Relaxed crystal structures

Al8Sb7N (F-43m), relaxed in r2SCAN:
{"group": "F-43m", "cell": {"a": 11.889}, "sites": [["Al", "16e", 0.1269, 0.1269, 0.1269], ["Al", "16e", 0.6017, 0.6017, 0.6017], ["Sb", "4a", 0, 0, 0], ["Sb", "24g", 0.5048, 0.25, 0.25], ["N", "4b", 0.5, 0.5, 0.5]]}

Ga8Sb7N (F-43m), relaxed in r2SCAN:
{"group": "F-43m", "cell": {"a": 11.883}, "sites": [["Ga", "16e", 0.127, 0.127, 0.127], ["Ga", "16e", 0.6033, 0.6033, 0.6033], ["Sb", "4a", 0, 0, 0], ["Sb", "24g", 0.5037, 0.25, 0.25], ["N", "4b", 0.5, 0.5, 0.5]]}

In8As7N (F-43m), relaxed in r2SCAN:
{"group": "F-43m", "cell": {"a": 11.94}, "sites": [["In", "16e", 0.126, 0.126, 0.126], ["In", "16e", 0.6111, 0.6111, 0.6111], ["As", "4a", 0, 0, 0], ["As", "24g", 0.5025, 0.25, 0.25], ["N", "4b", 0.5, 0.5, 0.5]]}

Al8As7N (F-43m), relaxed in r2SCAN:
{"group": "F-43m", "cell": {"a": 11.019}, "sites": [["Al", "16e", 0.1261, 0.1261, 0.1261], ["Al", "16e", 0.6086, 0.6086, 0.6086], ["As", "4a", 0, 0, 0], ["As", "24g", 0.5028, 0.25, 0.25], ["N", "4b", 0.5, 0.5, 0.5]]}

Al8As7N (F-43m), relaxed in r2SCANh:
{"group": "F-43m", "cell": {"a": 10.999}, "sites": [["Al", "16e", 0.1261, 0.1261, 0.1261], ["Al", "16e", 0.6085, 0.6085, 0.6085], ["As", "4a", 0, 0, 0], ["As", "24g", 0.5028, 0.25, 0.25], ["N", "4b", 0.5, 0.5, 0.5]]}
